Relaxed structures from a DFT study of the 180° domain wall on (10-10) in wurtzite Al0.741Zn0.130Hf0.130N

They can include metastable forms and reference structures, such as a clean host or a free molecule. Learned potentials proposed many of the starting structures, and made any amorphous part.

The alloy with the wall at one place (Al80Hf14N108Zn14), relaxed in r2SCAN+rVV10:
216
Lattice="10.0405 0 0 0 9.5806 0 0.046 1.5189 24.9169" pbc="T T T"
N 2.725 2.442 0.882
Al 4.654 2.373 0.932
N 7.759 2.457 0.906
N 2.78 8.543 0.889
Al 4.758 8.619 0.892
N 7.543 8.59 0.855
Al 9.66 2.361 0.987
N 2.807 5.507 1.022
Al 4.676 5.533 0.973
Al 9.727 5.528 0.999
Zn 9.659 8.642 0.999
N 7.787 5.551 1.075
N 5.019 0.728 1.727
Zn 7.19 0.718 1.718
Hf 2.194 0.69 1.804
N 0.261 3.937 1.823
N 5.264 3.919 1.841
Al 2.156 3.972 1.838
Al 7.164 3.95 1.836
N 0.171 0.805 1.912
N 0.294 7.001 1.94
Al 2.161 7.039 1.861
N 5.254 7.075 1.891
Al 7.163 7.136 1.898
N 2.751 3.967 3.616
Al 9.733 3.987 3.64
N 7.811 4.095 3.592
N 7.681 0.566 3.735
Hf 4.79 0.728 3.709
Al 9.634 0.653 3.686
Al 4.633 3.972 3.671
Al 4.626 6.994 3.652
N 2.737 7.091 3.712
N 7.803 7.078 3.71
Al 9.71 7.054 3.708
N 2.746 0.602 3.767
N 9.912 2.318 4.501
N 5.356 8.508 4.533
N 5.326 2.482 4.643
N 0.258 5.5 4.632
Al 2.167 5.47 4.606
N 5.264 5.5 4.613
Al 7.169 5.539 4.594
Al 2.077 8.627 4.616
Al 7.27 8.585 4.627
N 0.178 8.672 4.631
Zn 2.003 2.376 4.654
Hf 7.522 2.367 4.654
Al 4.625 2.423 6.434
N 2.82 5.372 6.357
N 7.758 5.418 6.402
Hf 4.698 8.54 6.447
N 2.713 8.734 6.367
N 2.77 2.301 6.527
Al 4.673 5.397 6.468
Al 9.683 5.467 6.456
N 7.708 8.675 6.497
Al 9.693 8.659 6.512
Zn 9.769 2.297 6.59
N 7.707 2.306 6.651
N 5.254 0.771 7.182
Al 2.174 0.711 7.287
Al 7.195 0.713 7.333
Al 2.152 3.903 7.331
Zn 2.147 6.991 7.295
N 0.307 0.559 7.433
N 5.272 3.882 7.402
Al 7.199 3.908 7.408
N 0.257 4.015 7.386
N 5.362 6.899 7.432
Al 7.353 6.985 7.358
N 9.994 7.059 7.397
N 2.559 0.685 9.235
Hf 5.013 0.742 9.232
N 7.163 0.8 9.213
N 2.268 3.834 9.194
Al 0.39 7.013 9.244
N 2.232 7.131 9.249
Al 0.468 0.713 9.278
Al 0.38 3.896 9.257
N 7.303 3.896 9.282
Al 5.373 3.957 9.31
Al 5.379 6.942 9.314
N 7.329 6.977 9.266
N 9.784 2.26 9.996
Al 7.928 2.346 10.123
Al 2.843 2.418 10.145
Al 2.832 8.563 10.134
Hf 7.87 8.72 10.13
N 4.774 2.437 10.248
Al 7.935 5.4 10.167
Zn 2.854 5.476 10.191
N 4.894 5.467 10.22
N 9.813 5.47 10.201
N 4.816 8.533 10.227
N 9.909 8.701 10.191
N 2.302 2.297 11.871
N 2.303 8.594 11.946
Zn 0.307 2.322 11.97
N 7.363 2.264 11.959
Al 0.425 5.427 12.027
Al 5.354 5.41 12.017
N 7.292 5.381 11.955
Al 0.397 8.644 12.04
Al 5.449 2.338 12.052
N 2.253 5.558 12.124
Al 5.33 8.668 12.069
N 7.236 8.79 12.065
Al 7.906 3.838 12.933
Zn 2.931 3.889 12.919
N 4.931 3.864 12.887
Al 2.905 7.051 12.899
N 9.854 7.075 12.939
N 4.839 10.281 12.92
N 9.768 3.964 12.961
Hf 7.82 7.033 12.993
N 4.871 7.073 12.952
N 9.857 10.14 13.01
Hf 2.766 10.324 12.959
Al 7.957 10.354 12.979
Al 0.289 3.776 14.731
N 2.279 7.221 14.699
N 7.279 10.373 14.713
N 2.175 3.657 14.846
Zn 5.458 3.79 14.773
N 7.499 3.876 14.772
Al 0.375 7.126 14.775
Al 5.357 7.087 14.808
Al 0.314 10.227 14.843
Al 5.415 10.273 14.805
N 7.243 6.917 14.901
N 2.223 10.254 14.949
Hf 2.695 5.419 15.639
N 9.789 2.216 15.726
Al 7.893 2.293 15.661
Al 8 5.396 15.72
N 4.721 5.537 15.65
N 9.978 5.471 15.668
N 9.92 8.644 15.721
Al 2.876 8.691 15.744
N 4.777 8.676 15.67
Zn 7.903 8.687 15.699
N 4.737 2.149 15.767
Al 2.868 2.215 15.791
Al 5.334 2.203 17.519
Al 0.394 2.251 17.518
N 7.245 2.331 17.469
N 7.386 5.329 17.496
Al 0.363 5.392 17.536
Al 0.44 8.632 17.491
N 7.157 8.62 17.543
Al 5.304 8.671 17.523
N 2.287 2.221 17.602
Hf 5.359 5.439 17.571
N 2.339 8.644 17.571
N 2.323 5.404 17.681
N 9.808 3.815 18.34
N 9.965 7.028 18.31
Zn 7.907 7.027 18.439
N 4.711 7.151 18.431
N 4.752 3.702 18.501
Al 2.842 3.759 18.545
Al 7.944 3.822 18.451
Al 2.84 7.074 18.524
Al 2.882 10.232 18.503
N 4.816 10.238 18.507
Hf 7.842 10.222 18.457
N 9.916 10.206 18.471
Al 5.372 3.741 20.292
Zn 0.386 3.755 20.295
N 2.397 3.78 20.332
N 7.299 3.786 20.265
Hf 0.183 7.013 20.323
N 2.288 7.036 20.346
Zn 5.501 7.102 20.303
N 2.319 10.225 20.32
Al 0.419 10.285 20.347
Al 5.323 10.214 20.361
N 7.237 10.251 20.416
N 7.58 7.026 20.463
N 4.758 5.343 21.06
Al 2.857 5.387 21.143
Al 2.891 2.228 21.249
Al 7.909 5.334 21.194
Al 2.893 8.633 21.245
Al 7.901 8.695 21.244
N 4.808 2.219 21.27
Al 7.91 2.249 21.27
N 9.775 2.15 21.284
N 4.766 8.697 21.3
N 9.802 8.771 21.276
N 9.78 5.345 21.379
N 2.37 5.346 22.988
N 7.275 5.268 22.991
Hf 5.21 5.421 23.016
N 2.239 8.709 22.995
Al 5.401 8.73 23.048
N 7.302 8.806 22.995
Al 0.364 2.213 23.067
N 2.278 2.207 23.078
Al 5.411 2.187 23.077
N 7.301 2.267 23.085
Al 0.426 5.376 23.113
Al 0.368 8.709 23.098
Al 2.819 3.788 23.914
Al 2.876 10.185 23.91
N 4.795 10.231 23.937
N 9.806 10.25 23.907
N 4.757 3.707 23.988
Al 7.943 3.788 23.96
N 9.878 3.812 23.995
N 9.864 7.029 23.965
Zn 2.595 7.067 23.997
Hf 7.7 7.066 23.966
Al 7.928 10.29 23.966
N 5.286 7.153 24.087

The alloy with the wall at one place (Al80Hf14N108Zn14), relaxed in r2SCAN+rVV10:
216
Lattice="10.0405 0 0 0 9.5806 0 0.046 1.5189 24.9169" pbc="T T T"
N 2.736 2.441 0.887
Al 4.663 2.37 0.939
N 7.767 2.456 0.908
N 2.79 8.54 0.892
Al 4.766 8.618 0.896
N 7.552 8.588 0.854
Al 9.669 2.36 0.985
N 2.819 5.506 1.031
Al 4.688 5.533 0.987
Al 9.738 5.526 0.997
Zn 9.667 8.639 0.998
N 7.796 5.551 1.076
N 5.03 0.725 1.731
Zn 7.2 0.715 1.72
Hf 2.199 0.689 1.805
N 0.273 3.936 1.818
Al 2.168 3.971 1.846
Al 7.173 3.951 1.837
N 0.177 0.804 1.907
N 5.274 3.915 1.852
N 0.306 6.998 1.937
Al 2.173 7.038 1.87
N 5.263 7.079 1.906
Al 7.172 7.136 1.901
N 2.764 3.967 3.626
Al 9.745 3.984 3.633
N 7.822 4.095 3.59
N 7.691 0.555 3.735
Hf 4.789 0.718 3.713
Al 9.643 0.65 3.681
Al 4.642 3.966 3.685
Al 4.637 6.999 3.671
N 2.75 7.093 3.723
N 7.812 7.079 3.709
Al 9.722 7.052 3.702
N 2.751 0.602 3.766
N 9.93 2.319 4.485
Hf 7.514 2.364 4.641
N 0.273 5.493 4.624
Al 2.184 5.472 4.622
N 5.285 5.499 4.617
Al 7.193 5.539 4.597
N 5.353 8.514 4.578
Al 2.095 8.63 4.635
Al 7.271 8.579 4.634
N 0.193 8.668 4.614
Zn 2.032 2.374 4.675
N 5.32 2.462 4.666
N 2.836 5.382 6.372
N 7.785 5.427 6.404
Al 9.724 5.466 6.443
N 2.72 8.769 6.39
Zn 9.777 2.34 6.532
Al 4.652 2.411 6.474
Al 4.689 5.41 6.457
Hf 4.703 8.574 6.502
Al 9.695 8.647 6.47
N 7.712 8.652 6.493
N 2.78 2.288 6.558
N 7.694 2.324 6.623
Al 2.095 0.719 7.328
N 5.332 0.776 7.329
N 0.088 7.066 7.348
N 0.236 0.577 7.39
Al 7.271 0.717 7.359
Al 2.191 3.913 7.38
N 5.3 3.905 7.416
Al 7.195 3.916 7.426
N 0.312 4.019 7.42
Zn 2.126 6.996 7.372
Al 7.292 6.973 7.36
N 5.367 6.908 7.481
N 2.84 3.83 9.142
N 2.638 0.682 9.212
Al 9.789 0.749 9.173
N 7.802 0.802 9.161
N 7.813 3.9 9.199
Al 9.746 3.924 9.191
Al 4.68 3.955 9.227
N 7.833 6.942 9.173
Al 9.773 6.989 9.18
N 2.839 7.195 9.214
Hf 4.666 0.742 9.269
Al 4.655 6.968 9.273
N 0.271 2.316 10.002
Al 2.13 2.391 10.067
N 5.364 2.407 10.145
Al 7.276 2.38 10.138
Al 7.213 5.401 10.121
N 0.183 5.477 10.143
Al 2.11 8.622 10.077
N 0.142 8.667 10.14
Hf 7.394 8.666 10.134
Zn 2.216 5.485 10.164
N 5.314 5.475 10.183
N 5.329 8.593 10.209
N 2.897 2.333 11.777
N 7.664 2.259 11.943
N 7.831 5.361 11.899
Al 9.754 5.389 11.935
N 2.775 8.58 11.891
Zn 9.709 2.299 11.965
Al 4.765 2.399 11.973
Al 4.707 5.468 12.033
Al 4.686 8.601 12.032
Al 9.794 8.739 12.023
N 2.872 5.596 12.103
N 7.887 8.846 12.093
Zn 2.177 3.911 12.808
N 5.373 3.914 12.804
Al 2.113 7.064 12.82
Al 7.143 0.799 12.91
Al 7.27 3.828 12.883
N 0.146 3.941 12.938
N 0.086 7.071 12.876
N 5.374 7.104 12.912
Hf 2.389 10.329 12.916
N 5.116 10.262 12.877
Hf 7.472 7.026 12.981
N 0.353 10.196 12.964
N 2.212 7.228 14.703
N 7.226 10.369 14.748
Al 0.272 3.776 14.757
Zn 5.391 3.791 14.792
N 7.528 3.875 14.751
Al 0.299 7.121 14.805
Al 5.405 7.103 14.836
Al 5.348 10.265 14.843
N 2.189 3.657 14.892
Al 0.363 10.238 14.868
N 7.319 6.923 14.964
N 2.307 10.255 14.98
Al 7.896 2.285 15.633
Hf 2.708 5.435 15.609
N 4.739 5.552 15.623
N 9.794 2.203 15.73
Al 8.013 5.373 15.728
N 9.965 5.463 15.684
Al 2.876 8.669 15.742
N 4.77 8.655 15.686
Zn 7.9 8.719 15.703
N 9.909 8.672 15.719
Al 2.885 2.222 15.815
N 4.742 2.169 15.787
Al 0.4 2.249 17.527
Al 5.353 2.206 17.534
N 7.26 2.33 17.465
N 7.381 5.317 17.504
Al 0.38 5.388 17.537
Al 0.444 8.634 17.493
Al 5.31 8.665 17.541
N 2.29 2.218 17.618
Hf 5.36 5.435 17.564
N 2.342 8.637 17.573
N 7.16 8.621 17.557
N 2.343 5.404 17.663
N 9.817 3.816 18.343
N 9.972 7.026 18.305
Zn 7.912 7.019 18.433
N 4.717 7.141 18.436
N 4.761 3.704 18.506
Al 2.849 3.76 18.545
Al 7.951 3.817 18.456
Al 2.845 7.068 18.524
Al 2.886 10.227 18.507
N 4.82 10.237 18.51
Hf 7.851 10.223 18.461
N 9.925 10.203 18.477
Al 5.38 3.742 20.298
Zn 0.395 3.753 20.299
N 2.406 3.781 20.334
N 7.308 3.782 20.27
Hf 0.186 7.011 20.322
N 2.293 7.032 20.347
Zn 5.511 7.098 20.308
N 2.328 10.222 20.325
Al 5.33 10.213 20.367
N 7.244 10.25 20.419
Al 0.428 10.282 20.352
N 7.591 7.023 20.462
N 4.766 5.343 21.067
Al 2.865 5.386 21.148
Al 7.917 5.332 21.197
Al 2.9 8.629 21.248
Al 7.909 8.693 21.245
N 9.784 2.148 21.286
Al 2.899 2.228 21.252
N 4.815 2.218 21.273
Al 7.919 2.248 21.274
N 4.774 8.693 21.303
N 9.81 8.767 21.277
N 9.789 5.344 21.38
N 2.38 5.346 22.993
N 7.282 5.268 22.993
Hf 5.217 5.421 23.024
N 2.248 8.705 22.999
N 7.31 8.804 22.995
Al 0.373 2.212 23.069
N 2.287 2.207 23.081
Al 5.419 2.186 23.081
N 7.309 2.266 23.088
Al 0.435 5.375 23.114
Al 0.378 8.706 23.099
Al 5.408 8.728 23.052
Al 2.828 3.787 23.92
Al 2.884 10.182 23.913
N 4.803 10.229 23.94
N 9.814 10.248 23.906
N 4.766 3.706 23.993
Al 7.95 3.787 23.962
N 9.886 3.811 23.994
N 9.872 7.028 23.965
Zn 2.605 7.066 24.007
Hf 7.708 7.066 23.968
Al 7.936 10.288 23.966
N 5.295 7.153 24.098

The alloy with the wall at one place (Al80Hf14N108Zn14), relaxed in r2SCAN+rVV10:
216
Lattice="10.0405 0 0 0 9.5806 0 0.046 1.5189 24.9169" pbc="T T T"
N 2.733 2.441 0.887
Al 4.66 2.371 0.938
N 7.764 2.457 0.911
N 2.786 8.54 0.895
Al 4.762 8.617 0.9
N 7.55 8.588 0.86
Al 9.666 2.361 0.988
N 2.815 5.506 1.031
Al 4.684 5.532 0.988
Al 9.734 5.526 1
Zn 9.665 8.638 1
N 7.792 5.551 1.081
N 5.027 0.726 1.731
Zn 7.197 0.715 1.723
Hf 2.196 0.689 1.806
N 0.27 3.936 1.821
Al 2.165 3.971 1.847
Al 7.17 3.95 1.841
N 0.174 0.804 1.908
N 5.271 3.914 1.854
N 0.303 6.998 1.94
Al 2.17 7.038 1.872
N 5.26 7.078 1.907
Al 7.17 7.136 1.904
N 2.763 3.968 3.626
Al 9.744 3.984 3.635
N 7.821 4.096 3.594
N 7.689 0.557 3.738
Hf 4.788 0.72 3.713
Al 9.641 0.651 3.683
Al 4.64 3.967 3.686
Al 4.635 7 3.672
N 2.748 7.094 3.723
N 7.811 7.08 3.712
Al 9.72 7.053 3.704
N 2.749 0.603 3.765
N 9.929 2.32 4.488
Hf 7.514 2.365 4.646
N 0.272 5.494 4.627
Al 2.183 5.473 4.622
N 5.284 5.5 4.618
Al 7.192 5.54 4.6
N 5.352 8.515 4.577
Al 2.094 8.632 4.635
Al 7.271 8.581 4.636
N 0.192 8.669 4.615
Zn 2.031 2.376 4.674
N 5.32 2.463 4.666
N 2.835 5.385 6.371
N 7.785 5.429 6.407
Al 9.724 5.468 6.446
N 2.719 8.772 6.387
Zn 9.777 2.343 6.537
Al 4.652 2.413 6.473
Al 4.689 5.412 6.457
Hf 4.702 8.577 6.501
Al 9.695 8.649 6.473
N 7.713 8.655 6.495
N 2.78 2.291 6.554
N 7.696 2.327 6.628
Al 2.095 0.723 7.325
N 5.335 0.778 7.326
N 0.236 0.579 7.394
Al 7.275 0.72 7.364
Al 2.191 3.915 7.378
N 5.303 3.907 7.413
Al 7.198 3.919 7.432
N 0.312 4.022 7.426
Zn 2.127 7 7.372
Al 7.291 6.976 7.36
N 0.09 7.068 7.35
N 5.367 6.911 7.479
N 2.844 3.834 9.135
N 2.638 0.687 9.201
N 7.809 0.805 9.167
Al 9.793 0.752 9.179
N 7.815 3.903 9.209
Al 9.748 3.929 9.2
Al 4.683 3.957 9.221
N 7.832 6.946 9.171
Al 9.773 6.99 9.182
N 2.843 7.205 9.213
Hf 4.665 0.744 9.263
Al 4.658 6.974 9.271
N 0.278 2.321 10.008
Al 2.14 2.395 10.064
N 5.367 2.407 10.139
Al 7.277 2.38 10.144
Al 7.225 5.408 10.13
Al 2.109 8.631 10.075
N 0.139 8.665 10.146
Hf 7.407 8.667 10.14
N 0.172 5.482 10.155
Zn 2.207 5.488 10.153
N 5.322 5.478 10.174
N 5.338 8.6 10.208
N 2.914 2.321 11.768
N 7.837 5.395 11.922
N 2.769 8.625 11.886
N 7.657 2.259 11.953
Zn 9.701 2.316 11.958
Al 4.788 2.385 11.972
Al 9.778 5.422 11.966
Al 4.679 5.452 11.994
Al 4.678 8.648 12.015
Al 9.81 8.688 12.039
N 2.853 5.581 12.066
N 7.892 8.793 12.108
Zn 2.141 3.908 12.835
N 5.389 3.924 12.798
Al 2.157 7.064 12.839
Al 7.261 3.832 12.892
N 0.208 7.068 12.918
N 5.289 7.108 12.907
N 5.206 10.267 12.903
Hf 2.296 10.356 12.906
N 0.153 3.947 12.97
Hf 7.335 7.032 12.996
N 0.297 10.194 12.974
Al 7.18 10.365 12.956
N 2.783 7.223 14.627
Zn 4.739 3.759 14.662
Al 4.681 7.179 14.712
N 7.838 10.366 14.695
N 2.747 3.652 14.774
Al 9.74 3.835 14.751
N 7.799 3.867 14.752
Al 9.811 7.038 14.829
Al 4.732 10.262 14.818
Al 9.705 10.257 14.774
N 7.927 6.906 14.904
N 2.836 10.266 14.896
Al 7.213 2.288 15.615
Hf 2.466 5.405 15.601
N 5.155 5.586 15.582
N 0.307 8.669 15.636
Zn 7.242 8.685 15.608
N 0.258 2.235 15.674
Al 2.185 2.213 15.724
N 5.338 2.168 15.698
N 0.37 5.425 15.651
Al 7.188 5.384 15.663
Al 2.25 8.688 15.675
N 5.146 8.674 15.654
Al 5.363 2.192 17.549
N 7.309 2.331 17.523
N 7.242 5.309 17.534
Al 0.409 5.383 17.54
Al 0.407 8.634 17.518
Al 5.329 8.668 17.528
N 2.279 2.208 17.617
Al 0.366 2.257 17.573
Hf 5.208 5.448 17.619
N 2.313 8.646 17.581
N 7.207 8.609 17.587
N 2.446 5.393 17.697
N 9.8 3.845 18.343
N 9.953 7.005 18.28
Zn 7.891 6.979 18.417
N 4.748 3.646 18.527
Al 7.929 3.844 18.453
Al 2.836 7.102 18.535
N 4.695 7.199 18.464
Al 2.894 10.221 18.484
N 4.823 10.231 18.499
Hf 7.851 10.219 18.488
N 9.914 10.204 18.484
Al 2.86 3.719 18.557
Al 5.382 3.726 20.303
Zn 0.384 3.754 20.309
N 2.389 3.769 20.339
N 7.307 3.781 20.28
Hf 0.16 7.003 20.314
N 2.268 7.033 20.35
Zn 5.513 7.104 20.315
N 2.329 10.218 20.316
Al 5.321 10.207 20.369
N 7.232 10.245 20.441
Al 0.432 10.277 20.361
N 7.596 7.018 20.464
N 4.758 5.338 21.05
Al 2.853 5.382 21.137
Al 7.908 5.327 21.206
Al 2.891 8.625 21.25
N 9.779 2.143 21.287
Al 2.894 2.22 21.256
N 4.809 2.21 21.282
Al 7.912 2.245 21.281
N 4.765 8.69 21.311
Al 7.902 8.688 21.254
N 9.806 8.761 21.278
N 9.783 5.344 21.387
N 2.38 5.344 22.989
N 7.27 5.264 22.997
Hf 5.204 5.421 23.014
N 2.242 8.705 23.001
N 7.305 8.798 23.004
Al 0.368 2.209 23.073
N 2.281 2.203 23.085
Al 5.415 2.183 23.086
N 7.305 2.263 23.095
Al 0.433 5.375 23.119
Al 0.372 8.701 23.102
Al 5.402 8.726 23.058
Al 2.824 3.785 23.92
Al 2.88 10.18 23.917
N 4.799 10.227 23.946
N 9.809 10.244 23.907
N 4.763 3.708 23.992
Al 7.944 3.786 23.966
N 9.881 3.81 23.996
N 9.867 7.024 23.968
Zn 2.605 7.064 24.006
Hf 7.7 7.059 23.974
Al 7.931 10.285 23.972
N 5.287 7.147 24.097
